Relaxed structures from a DFT study of these cases:
- an O vacancy with added 2 H near the interface of amorphous Al2O3 on amorphous InGa3Zn2O8
- an O vacancy near the interface of amorphous Al2O3 on amorphous InGa3Zn2O8

They can include metastable forms and reference structures, such as a clean host or a free molecule. Learned potentials proposed many of the starting structures, and made any amorphous part.

A periodic cell (Al52Ga30H2In10O157Zn20, charge +2), relaxed in r2SCAN:
271
Lattice="11 0 0 0 11 0 0 0 25.3497" pbc="T T T"
Ga 8.365 3.909 0.235
O 7.871 9.395 0.219
O 0.283 9.913 0.288
In 2.517 3.907 0.45
Zn 7.569 0.351 0.72
Zn 3.611 0.671 0.679
O 5.592 7.194 0.687
Ga 9.586 9.104 0.927
Ga 5.541 5.24 0.97
Ga 3.447 7.346 1.004
O 5.794 3.205 1.215
O 3.684 5.471 1.173
O 8.954 5.468 1.154
In 10.987 6.197 1.242
O 1.522 7.733 1.2
O 8.973 2.825 1.626
O 2.991 2.281 1.673
Zn 10.916 2.874 1.7
O 3.285 10.094 1.722
O 0.359 0.994 1.785
Zn 1.432 9.708 1.914
O 8.976 10.569 2.136
O 6.257 0.364 2.174
O 0.792 4.466 2.313
O 9.857 7.805 2.317
Ga 6.019 2.104 2.628
Zn 8.292 6.411 2.744
O 6.001 5.515 2.808
O 3.936 7.814 2.788
O 7.247 8 3.091
Ga 10.271 0.39 3.172
Zn 8.669 3.68 3.281
Ga 2.8 1.998 3.45
Ga 5.62 7.285 3.367
Ga 3.843 9.857 3.443
In 7.267 10.017 3.446
O 0.355 9.834 3.609
O 4.62 2.545 3.865
Zn 4.74 4.581 3.889
O 0.909 6.713 3.881
O 7.252 2.466 3.962
Ga 10.681 8.078 3.958
O 2.853 0.333 4.133
Ga 1.242 4.807 4.071
O 9.977 1.861 4.313
O 8.711 5.254 4.301
Zn 2.759 7.135 4.287
O 5.407 9.756 4.394
O 1.736 2.943 4.575
O 3.081 5.22 4.678
O 8.617 10.689 4.92
O 2.937 8.893 5.036
Zn 1.592 10.328 5.124
Ga 8.274 1.53 5.231
O 5.192 7.209 5.197
Ga 5.451 2.453 5.563
O 5.856 4.266 5.626
O 10.016 8.005 5.648
O 0.484 4.69 5.818
Zn 10.661 2.911 5.872
Ga 4.607 8.841 5.963
O 6.619 1.158 6.138
In 7.77 4.999 6.169
Zn 4.754 5.849 6.425
O 8.698 2.894 6.534
In 2.416 3.849 6.505
Zn 10.699 6.31 6.559
O 4.013 2.419 6.742
In 9.058 9.564 6.66
O 0.536 10.293 6.691
O 4.504 10.428 6.994
O 7.037 9.146 7.203
O 0.923 2.464 7.449
Ga 6.28 10.808 7.388
O 9.12 5.78 7.491
O 1.231 7.028 7.532
Zn 1.503 0.6 7.705
O 6.276 5.939 7.701
O 3.58 5.075 7.752
O 4.168 8.008 7.772
Ga 0.808 8.744 7.759
O 8.783 0.254 8.021
Ga 4.389 1.887 8.454
In 7.972 2.203 8.503
O 10.064 8.932 8.52
O 6.078 1.149 8.726
Zn 2.809 6.679 8.713
In 6.113 7.807 8.748
Ga 3.813 9.753 8.655
O 3.085 0.708 8.88
O 1.995 9.471 8.909
Ga 5.372 4.8 8.96
Ga 0.331 2.7 9.211
Zn 8.738 5.03 9.181
O 7.059 3.968 9.308
O 9.607 3.179 9.556
O 5.416 9.675 9.636
O 0.191 0.841 9.708
O 4.423 3.269 9.664
Ga 9.577 10.823 9.681
O 1.524 3.922 9.927
Ga 9.426 7.908 9.906
O 4.729 6.265 9.968
O 7.672 7.479 10.037
Zn 1.84 10.988 10.332
O 8.209 0.894 10.534
O 9.824 6.187 10.484
Zn 6.279 0.172 10.58
O 1.911 6.887 10.618
Ga 3.038 3.324 10.863
O 9.77 9.431 11.018
In 0.594 5.382 11.217
O 2.902 9.761 11.32
O 2.436 1.699 11.503
Zn 7.978 6.3 11.642
In 9.189 2.344 11.69
H 7.1 4.048 11.677
Ga 4.432 6.226 11.775
Ga 2.111 8.24 11.867
O 5.389 0.928 12.123
O 10.756 3.625 12.1
O 7.928 4.261 12.14
O 3.604 4.543 12.147
Zn 3.727 0.09 12.44
O 6.131 6.598 12.408
Ga 1.168 1.453 12.842
O 10.398 0.979 12.864
O 3.507 7.444 12.869
Ga 9.8 9.063 12.853
O 8.588 7.635 13.014
O 0.587 8.332 13.049
O 0.6 5.66 13.374
Ga 6.762 7.998 13.425
O 2.086 0.023 13.535
O 8.073 1.943 13.629
O 6.845 9.792 13.643
Ga 6.208 1.478 13.688
Al 0.062 4.053 13.83
O 6.001 3.368 13.92
Zn 4.176 3.92 13.888
O 1.331 2.815 14.015
Al 7.746 3.884 13.976
Al 0.577 7.1 14.349
O 9.651 9.989 14.464
Ga 9.528 0.952 14.609
O 9.463 3.918 14.584
Al 3.739 7.495 14.646
O 7.448 5.495 14.845
H 5.633 0.824 14.964
O 4.136 5.695 14.968
O 5.714 7.566 15.013
O 3.425 9.244 15.088
Al 2.103 10.479 15.169
O 2.061 6.911 15.276
Al 7.262 10.036 15.308
O 10.225 7.322 15.479
O 3.153 3.531 15.594
Al 5.83 5.825 15.577
Al 2.363 5.214 15.73
Al 1.481 2.524 15.803
O 10.606 1.924 15.924
O 0.735 4.345 15.868
Al 8.599 6.569 15.88
O 8.216 0.351 15.964
O 2.347 0.989 16.049
O 8.114 8.491 16.02
Al 10.015 9.06 16.035
O 0.748 9.68 16.021
Al 9.857 3.596 16.381
O 5.879 9.8 16.414
Al 4.208 9.423 16.662
O 5.681 4.449 16.787
O 8.068 2.897 16.912
O 9.068 5.175 16.938
Al 6.407 8.168 16.922
Al 4.124 3.727 17.059
O 6.996 6.479 17.098
O 4.407 7.724 17.188
Al 7.377 4.462 17.396
Al 7.961 1.23 17.482
O 2.873 5.186 17.533
O 3.032 10.23 17.582
Al 1.291 9.637 17.749
O 4.314 2.221 17.835
O 1.645 2.62 17.753
Al 2.779 1.056 17.919
O 1.603 7.946 18.148
O 10.325 9.137 18.062
O 10.403 3.479 18.202
Al 3.099 6.998 18.158
O 6.543 0.622 18.337
Al 1.262 4.3 18.396
O 1.023 0.238 18.533
O 9.421 0.839 18.462
Al 10.986 1.799 18.508
O 0.297 5.747 18.5
O 6.959 8.554 18.555
Al 9.602 5.087 18.924
Al 10.94 7.446 18.913
Al 7.437 6.873 19.02
O 9.182 6.907 19.033
O 7.648 4.853 19.097
Al 5.227 1.588 19.271
Al 9.56 10.274 19.333
Al 6.465 10.093 19.473
O 3.491 0.903 19.668
O 4.813 9.361 19.669
O 3.587 6.756 19.79
O 6.109 2.939 20.143
O 1.997 4.252 20.074
O 6.082 6.456 20.092
O 0.586 1.918 20.205
O 8.084 10.151 20.24
Al 1.11 0.17 20.453
Al 6.261 4.719 20.569
O 9.926 4.752 20.647
O 0.351 7.496 20.63
O 2.19 9.732 20.554
O 5.819 0.496 20.662
Al 5.041 7.849 20.666
O 10.568 10.335 20.741
Al 3.862 10.45 20.703
Al 3.049 5.497 20.872
Al 1.391 3.026 21.263
O 4.48 4.593 21.39
Al 6.704 1.838 21.514
Al 0.157 5.858 21.548
Al 1.839 8.172 21.548
O 6.397 8.639 21.565
O 3.701 8.231 21.88
Al 7.742 9.625 21.911
O 8.384 2.378 21.977
O 7.318 4.908 22.04
O 1.907 6.259 21.961
Al 9.012 4.246 22.146
O 1.127 0.436 22.24
O 2.784 2.471 22.258
O 0.476 3.977 22.397
O 4.008 10.942 22.49
Al 10.744 10.211 22.584
Al 4.232 3.404 22.686
O 9.874 6.068 22.749
O 9.224 9.083 22.715
O 7.22 0.144 22.858
O 5.731 2.485 22.856
O 0.929 8.857 23.031
Al 2.583 0.844 23.056
O 5.107 6.415 23.347
Al 8.57 1.409 23.481
Al 6.677 5.784 23.457
Al 4.3 7.923 23.494
Al 5.479 10.831 23.529
Al 9.337 7.498 23.556
O 10.065 0.504 23.868
O 9.336 3.791 23.954
O 7.669 7.138 24.047
Al 0.102 3.971 24.091
O 5.479 9.16 24.124
O 4.11 3.506 24.439
O 2.967 8.02 24.636
O 2.159 0.559 24.702
Al 5.77 2.621 24.783
O 6.695 4.598 24.834
Al 1.143 8.408 24.789
O 5.183 0.887 24.903
O 7.602 1.946 24.878
O 0.983 5.181 24.996
O 10.359 7.718 24.988
O 0.569 2.605 25.104
Al 6.66 8.219 25.072
Al 0.459 0.763 25.255

A periodic cell (Al52Ga30H2In10O157Zn20), relaxed in r2SCAN:
271
Lattice="11 0 0 0 11 0 0 0 25.3497" pbc="T T T"
Ga 8.356 3.928 0.221
O 7.872 9.402 0.186
O 0.284 9.912 0.263
In 2.494 3.903 0.453
O 5.559 7.181 0.616
Zn 7.59 0.363 0.728
Zn 3.606 0.671 0.69
Ga 9.581 9.105 0.917
Ga 5.522 5.232 0.96
Ga 3.443 7.349 0.985
O 3.668 5.473 1.143
O 8.949 5.49 1.11
O 5.776 3.208 1.195
O 1.52 7.737 1.179
In 10.993 6.197 1.266
O 8.975 2.838 1.585
O 2.99 2.279 1.666
Zn 10.911 2.854 1.71
O 3.291 10.072 1.693
O 0.353 0.976 1.767
Zn 1.429 9.719 1.903
O 8.977 10.573 2.104
O 6.254 0.364 2.158
O 0.814 4.443 2.285
O 9.85 7.811 2.305
Ga 6.015 2.107 2.614
Zn 8.282 6.419 2.724
O 5.995 5.526 2.78
O 3.938 7.806 2.762
O 7.222 8.024 2.986
Ga 10.264 0.376 3.179
Zn 8.706 3.679 3.271
Ga 5.62 7.294 3.358
Ga 3.845 9.844 3.422
Ga 2.806 2.002 3.451
In 7.272 10.025 3.453
O 0.362 9.826 3.591
O 0.908 6.701 3.796
O 4.624 2.543 3.855
O 7.274 2.482 3.901
Zn 4.758 4.585 3.896
Ga 10.682 8.067 3.951
O 2.85 0.32 4.098
Ga 1.252 4.795 4.055
O 9.986 1.907 4.239
O 8.712 5.277 4.262
Zn 2.751 7.127 4.264
O 5.409 9.739 4.374
O 1.739 2.944 4.566
O 3.083 5.226 4.653
O 8.68 10.708 4.877
O 2.944 8.882 5.005
Zn 1.597 10.313 5.115
Ga 8.283 1.55 5.178
O 5.207 7.204 5.174
Ga 5.43 2.455 5.572
O 5.866 4.26 5.605
O 10.036 8.012 5.639
O 0.49 4.71 5.793
Zn 10.675 2.913 5.852
O 6.616 1.136 6.048
Ga 4.607 8.827 5.956
In 7.795 5.015 6.16
Zn 4.792 5.846 6.417
O 8.71 2.903 6.468
In 2.411 3.881 6.53
Zn 10.729 6.329 6.579
O 3.989 2.405 6.74
In 9.107 9.594 6.676
O 0.59 10.291 6.712
O 4.5 10.428 6.973
O 7.065 9.163 7.176
Ga 6.286 10.815 7.325
O 0.924 2.464 7.417
O 9.151 5.789 7.479
O 1.286 7.03 7.524
Zn 1.6 0.645 7.618
O 6.316 5.969 7.663
O 4.208 8.011 7.744
O 3.636 5.074 7.757
Ga 0.835 8.742 7.795
O 8.821 0.277 8.049
In 7.996 2.232 8.44
Ga 4.405 1.897 8.458
O 10.09 8.908 8.524
Ga 3.843 9.745 8.649
O 6.094 1.141 8.67
Zn 2.88 6.699 8.688
In 6.173 7.811 8.739
O 3.101 0.702 8.892
Ga 5.43 4.811 8.952
O 2.043 9.413 8.963
Ga 0.353 2.7 9.193
O 7.103 3.982 9.211
Zn 8.755 5.097 9.194
O 9.631 3.223 9.504
O 5.428 9.646 9.647
O 4.487 3.264 9.684
Ga 9.562 10.889 9.748
O 0.191 0.882 9.793
O 1.597 3.937 9.824
Ga 9.45 7.912 9.931
O 4.82 6.287 9.963
O 7.713 7.384 10.051
Zn 1.812 10.959 10.296
Zn 6.306 0.166 10.5
O 9.937 6.213 10.471
O 8.177 0.948 10.586
O 2.129 6.886 10.662
Ga 3.061 3.343 10.825
O 9.76 9.454 11.039
In 0.711 5.416 11.118
O 2.909 9.822 11.36
O 2.451 1.762 11.572
In 9.113 2.57 11.577
Zn 7.887 6.208 11.672
Ga 4.403 6.326 11.751
Ga 2.163 8.283 11.889
O 5.344 0.95 12.043
O 10.925 3.577 11.976
O 3.615 4.595 12.109
O 8.068 4.338 12.239
Zn 3.623 0.213 12.443
O 6.086 6.701 12.464
H 5.947 3.829 12.688
Ga 1.08 1.542 12.819
O 10.281 1.169 12.9
Ga 9.812 9.059 12.854
O 3.503 7.481 12.961
O 8.552 7.681 13.047
O 0.61 8.322 13.025
Ga 6.275 1.557 13.439
O 0.722 5.622 13.354
Ga 6.771 8.092 13.47
O 1.972 0.091 13.565
O 5.861 3.485 13.599
Al 0.074 4.047 13.661
O 6.729 9.911 13.678
O 8.012 2.094 13.797
Zn 3.901 4.008 13.887
Al 7.939 3.987 13.95
O 1.308 2.869 14.096
Al 0.66 7.076 14.289
O 9.727 10.021 14.443
Ga 9.517 0.949 14.631
O 9.611 4.03 14.634
Al 3.746 7.512 14.747
H 5.721 1.015 14.891
O 7.448 5.443 14.92
O 4.166 5.707 15.014
O 5.789 7.611 15.084
O 3.412 9.287 15.121
Al 2.058 10.487 15.181
Al 6.739 10.594 15.246
O 2.067 6.896 15.32
O 10.32 7.268 15.395
O 3.147 3.535 15.637
Al 5.835 5.866 15.671
Al 2.362 5.227 15.828
Al 8.721 6.525 15.811
Al 1.454 2.51 15.872
Al 10 9.01 15.949
O 8.134 0.36 15.96
O 10.589 1.924 15.967
O 2.344 0.979 16.084
O 8.279 8.307 16.078
O 0.722 9.666 16.061
O 0.803 4.331 16.21
Al 9.899 3.614 16.431
O 5.801 9.813 16.472
O 5.697 4.363 16.748
Al 4.139 9.349 16.747
Al 6.635 8.241 16.795
O 8.098 2.909 16.915
O 9.073 5.197 16.971
Al 4.13 3.718 17.103
O 4.224 7.638 17.09
O 6.879 6.458 17.166
Al 7.382 4.472 17.384
Al 7.979 1.248 17.501
O 2.909 5.164 17.596
O 2.98 10.2 17.643
O 1.621 2.553 17.825
Al 1.231 9.607 17.795
O 4.289 2.198 17.857
Al 2.747 1.022 17.962
O 10.324 9.114 18.141
Al 3.034 6.972 18.19
O 1.55 7.917 18.199
O 6.539 0.635 18.324
O 10.368 3.463 18.262
Al 1.191 4.296 18.301
O 9.411 0.826 18.479
O 6.957 8.585 18.503
O 0.984 0.214 18.58
Al 10.976 1.789 18.557
O 0.246 5.749 18.561
Al 9.562 5.084 18.979
Al 7.378 6.885 18.98
Al 10.88 7.443 18.965
O 7.623 4.812 19.102
O 9.121 6.894 19.098
Al 5.208 1.567 19.285
Al 9.551 10.259 19.354
Al 6.452 10.084 19.462
O 4.799 9.338 19.647
O 3.482 0.868 19.694
O 3.57 6.766 19.813
O 1.959 4.254 20.04
O 6.088 2.918 20.148
O 6.06 6.448 20.082
O 8.066 10.138 20.239
O 0.551 1.898 20.258
Al 1.078 0.153 20.486
O 2.145 9.705 20.549
O 5.824 0.473 20.649
Al 6.249 4.705 20.55
O 9.898 4.726 20.688
O 0.302 7.481 20.679
Al 5.021 7.83 20.67
Al 3.824 10.389 20.714
O 10.53 10.341 20.782
Al 3.021 5.475 20.851
Al 1.388 3.041 21.244
O 4.456 4.57 21.359
Al 6.691 1.812 21.514
O 6.382 8.634 21.547
Al 0.147 5.831 21.578
Al 1.81 8.156 21.557
O 3.686 8.287 21.87
Al 7.725 9.619 21.91
O 8.363 2.373 21.964
O 7.287 4.903 22.033
O 1.912 6.261 21.958
O 2.773 2.458 22.236
Al 8.966 4.234 22.154
O 1.126 0.399 22.268
O 0.519 4.005 22.403
O 4.001 10.941 22.481
Al 10.722 10.198 22.611
Al 4.216 3.395 22.669
O 9.2 9.072 22.725
O 7.206 0.15 22.843
O 5.713 2.475 22.844
O 9.858 6.044 22.78
O 0.906 8.838 23.035
Al 2.581 0.844 23.058
O 5.084 6.429 23.253
Al 6.645 5.794 23.44
Al 8.566 1.43 23.483
Al 4.292 7.937 23.479
Al 5.469 10.84 23.524
Al 9.321 7.488 23.566
O 10.048 0.507 23.868
O 9.329 3.743 23.93
O 7.643 7.139 24.03
Al 0.095 3.976 24.087
O 5.476 9.167 24.107
O 4.091 3.512 24.419
O 2.958 8.019 24.613
O 2.161 0.567 24.703
Al 5.752 2.621 24.773
O 6.679 4.602 24.807
Al 1.131 8.398 24.788
O 5.157 0.894 24.888
O 7.576 1.945 24.865
O 0.964 5.191 24.991
O 10.346 7.718 24.987
O 0.568 2.605 25.088
Al 6.655 8.23 25.067
Al 0.459 0.764 25.253

A periodic cell (Al52Ga30H2In10O157Zn20), relaxed in r2SCAN:
271
Lattice="11 0 0 0 11 0 0 0 25.3497" pbc="T T T"
O 7.868 9.391 0.181
Ga 8.318 3.942 0.279
O 0.291 9.915 0.265
In 2.499 3.898 0.462
O 5.553 7.176 0.615
Zn 7.564 0.34 0.666
Zn 3.628 0.663 0.704
Ga 9.58 9.108 0.918
Ga 5.518 5.237 0.961
Ga 3.434 7.348 1.002
O 8.951 5.507 1.088
O 5.8 3.214 1.19
O 3.665 5.47 1.151
O 1.514 7.741 1.192
In 0 6.201 1.28
O 8.987 2.846 1.601
O 3.01 2.275 1.669
Zn 10.922 2.858 1.732
O 3.3 10.061 1.696
O 0.366 0.983 1.779
Zn 1.437 9.715 1.91
O 6.26 0.361 2.133
O 8.98 10.575 2.089
O 0.828 4.447 2.285
O 9.847 7.807 2.303
Ga 6.021 2.098 2.607
Zn 8.281 6.409 2.729
O 6 5.523 2.779
O 3.939 7.799 2.774
O 7.222 8.021 2.973
Ga 10.259 0.369 3.177
Zn 8.725 3.638 3.319
Ga 5.625 7.289 3.364
Ga 3.853 9.838 3.43
In 7.277 10.026 3.432
Ga 2.816 1.995 3.453
O 0.361 9.821 3.588
O 0.913 6.699 3.799
O 4.634 2.533 3.851
O 7.265 2.451 3.919
Zn 4.764 4.577 3.896
Ga 10.681 8.063 3.947
O 2.852 0.313 4.096
Ga 1.264 4.793 4.06
O 9.979 1.909 4.23
O 8.712 5.264 4.259
Zn 2.753 7.128 4.288
O 5.421 9.751 4.377
O 1.746 2.94 4.56
O 3.092 5.225 4.654
O 8.685 10.698 4.869
O 2.96 8.884 5.016
Zn 1.597 10.303 5.109
Ga 8.287 1.529 5.199
O 5.223 7.21 5.18
Ga 5.45 2.444 5.567
O 5.869 4.255 5.604
O 10.02 7.995 5.624
Zn 10.68 2.901 5.847
O 0.496 4.696 5.794
Ga 4.628 8.834 5.965
O 6.634 1.139 6.101
In 7.793 5.013 6.161
Zn 4.787 5.846 6.41
O 8.722 2.894 6.473
In 2.414 3.861 6.533
Zn 10.735 6.322 6.565
O 3.999 2.385 6.729
In 9.101 9.571 6.67
O 0.586 10.281 6.702
O 4.514 10.431 6.991
O 7.059 9.142 7.181
O 0.924 2.419 7.394
Ga 6.303 10.799 7.368
O 9.154 5.794 7.468
O 1.307 7.032 7.474
Zn 1.65 0.615 7.584
O 3.633 5.069 7.743
O 6.311 5.971 7.661
O 4.21 8.01 7.75
Ga 0.839 8.732 7.783
O 8.819 0.248 8.052
Ga 4.425 1.869 8.442
In 7.986 2.203 8.438
O 10.091 8.869 8.503
O 6.1 1.112 8.718
Zn 2.87 6.691 8.68
Ga 3.85 9.737 8.662
In 6.163 7.802 8.752
O 3.102 0.706 8.902
Ga 5.427 4.801 8.932
O 2.042 9.428 8.94
Ga 0.338 2.661 9.16
O 7.102 3.968 9.171
Zn 8.761 5.055 9.159
O 9.625 3.195 9.502
O 4.493 3.254 9.646
O 5.427 9.639 9.669
O 0.17 0.878 9.848
O 1.565 3.929 9.753
Ga 9.556 10.86 9.753
Ga 9.442 7.875 9.906
O 4.779 6.257 9.956
O 7.697 7.387 10.066
Zn 1.797 10.942 10.29
O 9.906 6.165 10.446
Zn 6.3 0.153 10.588
O 8.189 0.913 10.598
O 2.003 6.927 10.59
Ga 3.037 3.339 10.729
O 9.774 9.412 11.018
In 0.698 5.397 11.096
O 2.859 9.815 11.384
O 2.486 1.78 11.562
In 9.123 2.537 11.566
Zn 7.93 6.134 11.632
Ga 4.426 6.224 11.757
Ga 2.123 8.254 11.876
O 0.009 3.522 11.979
O 3.476 4.589 12.05
O 5.399 0.848 12.179
O 8.121 4.282 12.224
Zn 3.632 0.201 12.443
O 6.107 6.563 12.446
Ga 1.073 1.592 12.767
Ga 9.794 8.996 12.828
O 3.511 7.443 12.873
O 10.272 1.242 12.951
O 8.588 7.576 13.009
O 0.61 8.334 13.078
O 0.623 5.68 13.324
Ga 6.782 7.98 13.391
O 1.945 0.152 13.553
O 6.852 9.763 13.644
Ga 6.21 1.359 13.717
Zn 3.498 3.669 13.704
Al 0.157 4.062 13.653
O 7.921 2.152 13.888
Al 8.096 3.985 13.929
O 1.472 2.925 14.063
O 5.134 2.778 14.341
Al 0.595 7.079 14.355
O 9.669 10.021 14.37
O 9.713 3.982 14.626
Al 3.717 7.46 14.642
Ga 9.533 0.99 14.658
O 7.492 5.449 14.794
O 4.132 5.662 14.979
O 5.713 7.547 15.02
H 6.059 0.609 15.101
O 3.354 9.251 15.068
Al 2.026 10.497 15.142
O 2.062 6.881 15.295
Al 7.167 10.101 15.317
Al 5.842 5.782 15.496
O 10.217 7.352 15.461
O 3.123 3.543 15.779
Al 1.521 2.56 15.915
Al 2.517 5.249 15.936
Al 8.6 6.591 15.861
Al 9.923 9.113 15.943
O 10.681 1.937 15.958
Al 4.774 3.053 16.029
O 8.079 8.485 15.987
O 0.66 9.742 16.04
O 8.36 0.217 16.058
O 2.408 0.987 16.074
O 0.834 4.335 16.219
Al 10.001 3.644 16.428
O 5.807 9.783 16.431
O 5.848 4.305 16.558
Al 4.129 9.401 16.649
O 8.153 2.856 16.91
O 9.085 5.187 16.917
Al 6.334 8.124 16.869
O 6.96 6.435 17.059
O 4.358 7.733 17.193
Al 7.44 4.429 17.34
Al 8.06 1.21 17.507
O 2.933 10.156 17.591
O 4.524 2.312 17.68
O 2.739 5.408 17.675
Al 1.165 9.611 17.762
Al 2.628 0.92 17.947
O 1.677 2.548 17.87
H 3.918 2.993 18.032
O 10.281 9.142 18.128
Al 3.049 7.068 18.222
O 1.529 7.975 18.233
O 6.587 0.609 18.289
O 10.396 3.483 18.262
Al 1.28 4.4 18.274
O 6.912 8.513 18.506
O 0.984 0.212 18.596
O 9.449 0.861 18.555
Al 0.003 1.837 18.593
O 0.216 5.771 18.579
Al 9.579 5.087 18.965
Al 7.377 6.84 18.99
Al 10.872 7.457 18.973
O 7.628 4.812 19.061
O 9.112 6.903 19.088
Al 5.343 1.553 19.251
Al 6.449 10.015 19.446
Al 9.546 10.272 19.378
O 3.598 0.949 19.506
O 4.782 9.339 19.649
O 3.555 6.838 19.86
O 1.966 4.277 20.051
O 6.033 6.409 20.062
O 6.145 2.874 20.171
O 8.05 10.123 20.231
O 0.581 1.897 20.286
Al 1.042 0.155 20.543
Al 6.236 4.671 20.547
O 5.788 0.434 20.612
O 2.208 9.809 20.585
O 9.903 4.756 20.682
O 0.304 7.52 20.693
Al 4.999 7.827 20.673
Al 3.902 10.505 20.668
Al 3.027 5.5 20.847
O 10.518 10.326 20.812
Al 1.402 3.072 21.245
O 4.453 4.556 21.339
O 6.398 8.588 21.517
Al 6.724 1.708 21.6
Al 0.151 5.857 21.579
Al 1.838 8.194 21.566
O 3.683 8.28 21.907
Al 7.692 9.628 21.921
O 8.391 2.391 21.965
O 7.29 4.912 22.023
O 1.905 6.27 21.963
Al 8.969 4.265 22.123
O 2.776 2.453 22.224
O 1.083 0.418 22.317
O 0.51 4.007 22.407
O 3.997 10.982 22.464
Al 4.22 3.393 22.664
Al 10.692 10.213 22.659
O 7.089 0.138 22.768
O 5.722 2.493 22.848
O 9.847 6.011 22.809
O 9.176 9.091 22.753
O 0.901 8.855 23.043
Al 2.567 0.846 23.066
O 5.064 6.396 23.267
Al 6.638 5.794 23.431
Al 4.28 7.908 23.498
Al 5.447 10.822 23.526
Al 8.797 1.779 23.596
Al 9.311 7.488 23.573
O 10.066 0.571 23.928
O 9.347 3.631 23.931
O 7.632 7.138 24.022
Al 0.121 3.991 24.095
O 5.46 9.149 24.108
O 4.088 3.504 24.417
O 2.947 8.006 24.629
O 2.181 0.572 24.718
Al 5.753 2.614 24.764
O 6.691 4.611 24.802
Al 1.129 8.399 24.794
O 5.171 0.884 24.895
O 7.578 1.969 24.869
O 0.967 5.211 24.995
O 10.346 7.721 24.984
O 0.597 2.623 25.101
Al 6.647 8.224 25.068
Al 0.484 0.77 25.277
